Relaxed crystal structures

BeAl2S4 (I-4), relaxed in r2SCAN:
{"group": "I-4", "cell": {"a": 5.097, "c": 10.309}, "sites": [["Be", "2a", 0, 0, 0], ["Al", "2b", 0, 0, 0.5], ["Al", "2c", 0, 0.5, 0.25], ["S", "8g", 0.2435, 0.2346, 0.1229]]}

LiBe2AlS4 (I-4), relaxed in r2SCAN:
{"group": "I-4", "cell": {"a": 5.136, "c": 10.106}, "sites": [["Li", "2a", 0, 0, 0], ["Be", "2b", 0, 0, 0.5], ["Al", "2c", 0, 0.5, 0.25], ["Be", "2d", 0, 0.5, 0.75], ["S", "8g", 0.2791, 0.2573, 0.1269]]}

LiBe2AlS4 (I-42m), relaxed in r2SCAN:
{"group": "I-42m", "cell": {"a": 5.103, "c": 10.278}, "sites": [["Li", "2a", 0, 0, 0], ["Al", "2b", 0, 0, 0.5], ["Be", "4d", 0, 0.5, 0.25], ["S", "8i", 0.2559, 0.2559, 0.1367]]}

LiBe3AlS5 (C2221), relaxed in r2SCAN:
{"group": "C222_1", "cell": {"a": 25.482, "b": 5.045, "c": 5.042}, "sites": [["Li", "4a", 0.6489, 0, 0], ["Al", "4a", 0.8522, 0, 0], ["Be", "4a", 0.0462, 0, 0], ["Be", "4a", 0.25, 0, 0], ["Be", "4a", 0.4531, 0, 0], ["S", "4b", 0, 0.2547, 0.25], ["S", "8c", 0.0927, 0.7532, 0.2519], ["S", "8c", 0.2038, 0.2442, 0.256]]}

Be7Al2S10 (C2), relaxed in r2SCAN:
{"group": "C2", "cell": {"a": 4.942, "b": 24.966, "c": 4.959, "beta": 90.45}, "sites": [["Al", "2b", 0, 0.5, 0.5], ["Al", "2a", 0, 0.6066, 0], ["Be", "2b", 0, 0.1083, 0.5], ["Be", "2a", 0, 0.2118, 0], ["Be", "2b", 0, 0.7113, 0.5], ["Be", "2b", 0, 0.308, 0.5], ["Be", "2a", 0, 0.8078, 0], ["Be", "2a", 0, 0.4042, 0], ["Be", "2b", 0, 0.9045, 0.5], ["S", "4c", 0.2293, 0.0579, 0.2563], ["S", "4c", 0.2387, 0.1621, 0.7423], ["S", "4c", 0.251, 0.2581, 0.2497], ["S", "4c", 0.251, 0.3544, 0.7508], ["S", "4c", 0.261, 0.4511, 0.2373]]}

LiBe3AlS5 (P1), relaxed in r2SCAN:
{"group": "P1", "cell": {"a": 6.182, "b": 6.212, "c": 5.094, "alpha": 66, "beta": 65.59, "gamma": 80.04}, "sites": [["Li", "1a", 0, 0, 0], ["Al", "1a", 0.5922, 0.2097, 0.5899], ["Be", "1a", 0.1958, 0.4186, 0.199], ["Be", "1a", 0.8022, 0.6071, 0.7948], ["Be", "1a", 0.3912, 0.8027, 0.3898], ["S", "1a", 0.9061, 0.3332, 0.1385], ["S", "1a", 0.4935, 0.5213, 0.7504], ["S", "1a", 0.101, 0.6852, 0.3782], ["S", "1a", 0.6784, 0.8901, 0.9501], ["S", "1a", 0.3032, 0.11, 0.501]]}

Li2AlBS4 (I-4), relaxed in r2SCAN:
{"group": "I-4", "cell": {"a": 5.476, "c": 9.266}, "sites": [["Li", "2a", 0, 0, 0], ["Al", "2b", 0, 0, 0.5], ["Li", "2c", 0, 0.5, 0.25], ["B", "2d", 0, 0.5, 0.75], ["S", "8g", 0.3008, 0.2184, 0.1336]]}

LiBe3AlS5 (P21), relaxed in r2SCAN:
{"group": "P2_1", "cell": {"a": 6.216, "b": 5.859, "c": 9.503, "beta": 109.03}, "sites": [["Li", "2a", 0.7756, 0, 0.2086], ["Al", "2a", 0.5694, 0.0051, 0.7936], ["Be", "2a", 0.1604, 0.0074, 0.0013], ["Be", "2a", 0.3563, -0.005, 0.4032], ["Be", "2a", 0.971, 0.0095, 0.5966], ["S", "2a", 0.1554, 0.3672, 0.0093], ["S", "2a", 0.776, 0.4068, 0.1972], ["S", "2a", 0.3597, 0.3678, 0.4131], ["S", "2a", 0.9421, 0.3664, 0.5773], ["S", "2a", 0.5972, 0.3893, 0.7975]]}

LiBe3AlS5 (Pna21), relaxed in r2SCAN:
{"group": "Pna2_1", "cell": {"a": 6.222, "b": 17.952, "c": 5.858}, "sites": [["Li", "4a", 0.6738, 0.1052, 0], ["Al", "4a", 0.6697, 0.8971, 0.011], ["Be", "4a", 0.1582, -0.0013, 0.0098], ["Be", "4a", 0.1682, 0.2018, -0.006], ["Be", "4a", 0.1624, 0.7982, 0.0173], ["S", "4a", 0.1524, 0.0048, 0.3701], ["S", "4a", 0.6803, 0.1018, 0.4089], ["S", "4a", 0.1606, 0.2066, 0.3705], ["S", "4a", 0.143, 0.7883, 0.3707], ["S", "4a", 0.6958, 0.9023, 0.3937]]}
